Relaxed surfaces of Si (Cmcm)

Miller indices refer to the conventional cell with roughly a = 3.8 Å, b = 10.7 Å, c = 12.7 Å. A slab's termination, or an adsorbate's site, needn't be the most stable one. Unless it was free, the lattice is the bulk crystal's, which may come from another functional.

A (061) slab (Si144), relaxed in r2SCAN with the first 56 atoms held:
144
Lattice="7.6603 0 0 1.9151 38.4319 0 0 0 24.073" pbc="T T F"
Si 1.915 19.99 10.123
Si 5.745 19.99 10.123
Si 3.83 23.167 10.137
Si 7.66 23.167 10.137
Si 1.915 13.623 10.398
Si 5.745 13.623 10.398
Si 3.83 34.721 10.523
Si 7.66 34.721 10.523
Si 1.915 33.319 10.562
Si 5.745 33.319 10.562
Si 1.915 15.984 10.687
Si 5.745 15.984 10.687
Si 3.83 6.441 10.948
Si 7.66 6.441 10.948
Si 1.915 9.618 10.962
Si 5.745 9.618 10.962
Si 3.83 4.111 11.276
Si 7.66 4.111 11.276
Si 1.915 28.418 11.252
Si 5.745 28.418 11.252
Si 3.83 12.935 11.578
Si 7.66 12.935 11.578
Si 3.83 27.06 11.602
Si 7.66 27.06 11.602
Si 1.915 7.428 11.892
Si 5.745 7.428 11.892
Si 3.83 10.605 11.906
Si 7.66 10.605 11.906
Si 1.915 1.062 12.167
Si 5.745 1.062 12.167
Si 1.915 20.757 12.331
Si 5.745 20.757 12.331
Si 3.83 22.159 12.292
Si 7.66 22.159 12.292
Si 1.915 3.423 12.456
Si 5.745 3.423 12.456
Si 1.915 32.311 12.717
Si 5.745 32.311 12.717
Si 3.83 35.488 12.731
Si 7.66 35.488 12.731
Si 1.915 15.857 13.021
Si 5.745 15.857 13.021
Si 1.915 29.982 13.045
Si 5.745 29.982 13.045
Si 3.83 0.373 13.347
Si 7.66 0.373 13.347
Si 3.83 14.498 13.371
Si 7.66 14.498 13.371
Si 3.83 33.298 13.661
Si 7.66 33.298 13.661
Si 1.915 36.476 13.675
Si 5.745 36.476 13.675
Si 3.83 26.932 13.936
Si 7.66 26.932 13.936
Si 3.83 9.598 14.061
Si 7.66 9.598 14.061
Si 1.582 21.868 6.739
Si 5.412 21.883 6.763
Si 0.726 3.076 7.082
Si 5.904 34.849 7.074
Si 3.246 3.167 7.153
Si 0.41 0.813 7.409
Si 3.467 20.621 7.418
Si 7.299 20.615 7.419
Si 4.041 0.95 7.457
Si 3.923 31.642 7.537
Si 7.687 31.616 7.499
Si 2.286 13.213 8.027
Si 6.111 13.211 8.035
Si 2.032 34.893 8.022
Si 7.93 38.223 8.06
Si 1.939 26.046 8.24
Si 5.827 32.779 8.245
Si 4.157 38.059 8.16
Si 4.23 14.62 8.288
Si 8.057 14.612 8.296
Si 1.964 32.576 8.314
Si 3.793 29.624 8.382
Si 7.754 29.619 8.397
Si 4.149 35.752 8.369
Si 7.63 35.881 8.394
Si 2.229 9.318 8.58
Si 6.064 9.325 8.569
Si 1.941 28.342 8.875
Si 5.766 28.593 8.884
Si 1.938 22.139 9.123
Si 5.765 22.155 9.136
Si 8.003 8.038 9.192
Si 4.179 8.055 9.21
Si 3.821 19.01 9.175
Si 7.652 19.01 9.182
Si 5.769 26.287 9.193
Si 3.583 2.574 9.441
Si 7.59 2.624 9.358
Si 3.838 16.659 9.506
Si 7.667 16.657 9.5
Si 5.629 1.315 9.817
Si 3.671 25.49 9.8
Si 7.86 25.487 9.795
Si 1.728 1.173 9.908
Si 1.913 8.178 14.092
Si 5.752 8.195 14.079
Si 3.819 29.282 14.274
Si 7.642 29.278 14.279
Si 5.988 19.736 14.478
Si 1.855 19.761 14.469
Si 3.784 23.077 14.508
Si 7.833 22.813 14.619
Si 7.607 2.2 14.845
Si 2.061 3.159 14.845
Si 5.497 3.166 14.841
Si 2.056 17.447 14.784
Si 5.533 17.455 14.797
Si 3.941 20.757 14.825
Si 5.869 23.997 14.881
Si 1.928 26.159 15.047
Si 5.748 26.258 15.098
Si 3.79 1.617 15.369
Si 7.619 16.688 15.449
Si 9.204 34.838 15.404
Si 5.371 34.862 15.409
Si 7.63 14.39 15.748
Si 1.957 23.902 15.72
Si 3.801 14.593 15.754
Si 7.739 20.702 15.769
Si 4.872 5.091 15.915
Si 2.667 5.058 15.987
Si 3.495 33.573 16.047
Si 7.314 33.571 16.047
Si 1.702 7.138 16.237
Si 5.821 7.161 16.215
Si 1.93 13.336 16.237
Si 5.668 13.336 16.243
Si 3.792 10.455 16.283
Si 3.792 16.91 16.344
Si 2.319 28.16 16.301
Si 7.626 10.097 16.39
Si 6.176 28.299 16.357
Si 3.753 8.173 16.561
Si 4.171 29.597 16.633
Si 8.086 29.621 16.633
Si 1.823 11.321 17.092
Si 5.767 11.317 17.089
Si 7.598 8 17.573

A (061) slab (Si144), relaxed in r2SCAN with the first 56 atoms held:
144
Lattice="7.6603 0 0 1.9151 38.4319 0 0 0 24.073" pbc="T T F"
Si 1.915 19.99 10.123
Si 5.745 19.99 10.123
Si 3.83 23.167 10.137
Si 7.66 23.167 10.137
Si 1.915 13.623 10.398
Si 5.745 13.623 10.398
Si 3.83 34.721 10.523
Si 7.66 34.721 10.523
Si 1.915 33.319 10.562
Si 5.745 33.319 10.562
Si 1.915 15.984 10.687
Si 5.745 15.984 10.687
Si 3.83 6.441 10.948
Si 7.66 6.441 10.948
Si 1.915 9.618 10.962
Si 5.745 9.618 10.962
Si 3.83 4.111 11.276
Si 7.66 4.111 11.276
Si 1.915 28.418 11.252
Si 5.745 28.418 11.252
Si 3.83 12.935 11.578
Si 7.66 12.935 11.578
Si 3.83 27.06 11.602
Si 7.66 27.06 11.602
Si 1.915 7.428 11.892
Si 5.745 7.428 11.892
Si 3.83 10.605 11.906
Si 7.66 10.605 11.906
Si 1.915 1.062 12.167
Si 5.745 1.062 12.167
Si 1.915 20.757 12.331
Si 5.745 20.757 12.331
Si 3.83 22.159 12.292
Si 7.66 22.159 12.292
Si 1.915 3.423 12.456
Si 5.745 3.423 12.456
Si 1.915 32.311 12.717
Si 5.745 32.311 12.717
Si 3.83 35.488 12.731
Si 7.66 35.488 12.731
Si 1.915 15.857 13.021
Si 5.745 15.857 13.021
Si 1.915 29.982 13.045
Si 5.745 29.982 13.045
Si 3.83 0.373 13.347
Si 7.66 0.373 13.347
Si 3.83 14.498 13.371
Si 7.66 14.498 13.371
Si 3.83 33.298 13.661
Si 7.66 33.298 13.661
Si 1.915 36.476 13.675
Si 5.745 36.476 13.675
Si 3.83 26.932 13.936
Si 7.66 26.932 13.936
Si 3.83 9.598 14.061
Si 7.66 9.598 14.061
Si 1.649 21.859 6.725
Si 5.482 21.874 6.752
Si 0.715 3.071 7.083
Si 3.238 3.159 7.145
Si 5.881 34.844 7.068
Si 0.386 0.805 7.402
Si 4.019 0.939 7.443
Si 3.541 20.621 7.404
Si 7.376 20.61 7.396
Si 3.914 31.639 7.533
Si 7.678 31.613 7.497
Si 2.214 13.216 8.017
Si 6.036 13.216 8.025
Si 2.009 34.89 8.016
Si 7.907 38.217 8.055
Si 1.939 26.043 8.238
Si 5.817 32.776 8.244
Si 4.133 38.055 8.154
Si 4.148 14.616 8.262
Si 7.98 14.605 8.281
Si 1.954 32.573 8.312
Si 3.79 29.622 8.382
Si 7.751 29.615 8.397
Si 4.128 35.749 8.369
Si 7.604 35.875 8.388
Si 2.173 9.315 8.57
Si 6.009 9.318 8.564
Si 1.938 28.338 8.874
Si 5.764 28.586 8.882
Si 1.934 22.137 9.121
Si 5.761 22.154 9.135
Si 7.943 8.036 9.174
Si 4.115 8.053 9.191
Si 3.823 19.01 9.176
Si 7.654 19.012 9.182
Si 5.768 26.28 9.189
Si 3.592 2.578 9.436
Si 7.59 2.624 9.36
Si 3.837 16.657 9.505
Si 7.666 16.657 9.499
Si 5.631 1.315 9.818
Si 3.668 25.49 9.802
Si 7.862 25.487 9.796
Si 1.733 1.181 9.907
Si 1.911 8.181 14.091
Si 5.752 8.192 14.082
Si 3.82 29.282 14.275
Si 7.644 29.279 14.281
Si 5.966 19.738 14.478
Si 1.832 19.76 14.473
Si 3.779 23.07 14.513
Si 7.814 22.807 14.62
Si 7.62 2.202 14.84
Si 2.08 3.154 14.84
Si 5.508 3.166 14.837
Si 2.08 17.449 14.789
Si 5.554 17.45 14.796
Si 3.916 20.752 14.837
Si 5.857 23.997 14.901
Si 1.925 26.17 15.051
Si 5.748 26.26 15.098
Si 3.804 1.613 15.376
Si 9.256 34.843 15.421
Si 5.429 34.87 15.429
Si 7.645 16.698 15.464
Si 7.645 14.397 15.749
Si 1.942 23.909 15.688
Si 3.814 14.596 15.754
Si 7.718 20.698 15.775
Si 4.894 5.084 15.93
Si 2.687 5.067 15.958
Si 3.544 33.585 16.052
Si 7.361 33.579 16.055
Si 1.724 7.142 16.237
Si 5.845 7.156 16.222
Si 1.943 13.338 16.241
Si 5.684 13.34 16.242
Si 3.805 10.454 16.285
Si 3.814 16.912 16.348
Si 2.26 28.171 16.33
Si 7.639 10.1 16.393
Si 6.116 28.3 16.38
Si 3.78 8.172 16.567
Si 4.121 29.598 16.641
Si 8.029 29.62 16.643
Si 1.837 11.322 17.098
Si 5.779 11.32 17.089
Si 7.618 8.003 17.573

A (045) slab (Si144), relaxed in r2SCAN:
144
Lattice="7.6603 0 0 1.9151 36.9025 0 0 0 24.1776" pbc="T T F"
Si 2.572 29.421 6.615
Si 5.079 29.511 6.626
Si 1.939 19.037 7.087
Si 5.768 19.035 7.115
Si 7.676 12.93 7.167
Si 3.867 12.589 7.279
Si 3.79 2.309 7.392
Si 3.864 10.341 7.382
Si 7.681 10.678 7.4
Si 1.939 21.919 7.369
Si 5.761 21.918 7.366
Si 3.852 20.448 7.482
Si 7.682 20.444 7.473
Si 5.704 34.586 7.85
Si 1.861 9.374 8.022
Si 1.883 34.689 7.979
Si 6.554 7.18 8.075
Si 5.852 9.368 8.056
Si 1.098 7.21 8.157
Si 2.247 27.811 8.213
Si 5.857 27.947 8.207
Si 3.832 35.764 8.319
Si 7.582 35.751 8.315
Si 7.629 2.047 8.402
Si 2.108 1.138 8.629
Si 5.495 1.133 8.571
Si 1.909 12.694 8.601
Si 5.81 12.679 8.632
Si 1.816 30.419 8.724
Si 5.443 30.444 8.791
Si 3.838 4.011 9.045
Si 7.658 4.157 9.204
Si 1.961 5.407 9.309
Si 5.71 5.429 9.333
Si 1.937 18.148 9.343
Si 7.856 27.394 9.346
Si 1.912 32.757 9.276
Si 5.709 32.762 9.297
Si 5.752 18.143 9.367
Si 4.048 27.368 9.581
Si 3.844 19.399 9.656
Si 7.674 19.38 9.652
Si 1.939 22.357 9.728
Si 5.736 22.358 9.724
Si 7.488 29.674 9.87
Si 1.921 10.74 9.987
Si 5.79 10.722 10.029
Si 3.616 29.675 10.106
Si 1.987 14.032 10.496
Si 5.789 14.022 10.527
Si 3.804 32.946 10.647
Si 7.645 32.937 10.6
Si 7.664 21.427 10.706
Si 2.019 16.367 10.849
Si 3.837 21.404 10.78
Si 5.791 16.362 10.874
Si 1.964 1.501 11.04
Si 5.7 1.504 10.984
Si 1.917 24.341 10.98
Si 5.754 24.337 10.981
Si 7.669 25.712 11.014
Si 3.843 25.666 11.126
Si 7.662 2.8 11.212
Si 3.835 2.924 11.177
Si 3.839 10.858 11.362
Si 7.702 10.863 11.41
Si 1.93 5.906 11.616
Si 5.741 5.924 11.661
Si 3.873 13.222 11.679
Si 7.727 13.235 11.659
Si 7.595 30.949 11.869
Si 3.756 30.992 12
Si 7.748 16.652 12.121
Si 3.904 16.682 12.245
Si 7.615 34.414 12.422
Si 3.827 4.827 12.502
Si 7.675 4.811 12.457
Si 3.788 34.404 12.48
Si 7.634 36.781 12.7
Si 3.83 36.772 12.774
Si 1.921 7.809 12.943
Si 5.757 7.934 12.906
Si 7.656 21.974 12.997
Si 3.793 9.227 13.089
Si 7.719 9.234 13.129
Si 3.832 21.927 13.109
Si 1.923 23.297 13.144
Si 5.746 23.305 13.142
Si 5.715 31.267 13.247
Si 7.665 26.235 13.344
Si 1.819 31.277 13.264
Si 3.835 26.213 13.418
Si 3.846 14.692 13.511
Si 7.706 14.701 13.478
Si 1.846 33.615 13.607
Si 5.72 33.602 13.606
Si 7.875 17.967 14.014
Si 7.62 0.016 14.1
Si 5.76 36.894 14.131
Si 4.02 17.961 14.246
Si 1.902 25.281 14.397
Si 5.764 25.284 14.399
Si 7.446 20.272 14.541
Si 7.659 28.239 14.468
Si 3.827 28.26 14.471
Si 3.799 5.325 14.808
Si 7.71 5.306 14.787
Si 5.787 14.856 14.809
Si 3.645 20.241 14.774
Si 1.903 29.496 14.771
Si 5.75 29.492 14.762
Si 5.761 6.575 14.913
Si 1.931 14.902 14.855
Si 1.923 6.722 15.074
Si 6.055 17.179 15.332
Si 2.026 17.233 15.388
Si 3.65 9.6 15.498
Si 7.922 9.593 15.544
Si 5.792 34.934 15.509
Si 1.831 34.961 15.495
Si 5.787 8.683 15.72
Si 3.844 11.88 15.796
Si 7.748 11.873 15.808
Si 5.641 19.687 15.914
Si 1.589 19.824 15.906
Si 4.651 3.532 15.987
Si 6.856 3.547 16.024
Si 3.903 1.362 16.093
Si 7.569 1.366 16.081
Si 5.796 12.952 16.145
Si 1.962 13.043 16.258
Si 7.649 27.192 16.643
Si 5.738 0.06 16.733
Si 1.966 8.423 16.729
Si 3.819 27.198 16.651
Si 1.902 0.414 16.756
Si 1.902 25.722 16.755
Si 5.739 25.722 16.757
Si 3.809 35.071 16.786
Si 1.901 28.604 17.026
Si 5.734 28.606 17.017
Si 7.651 34.709 16.985
Si 6.427 18.125 17.492
Si 1.274 18.214 17.508
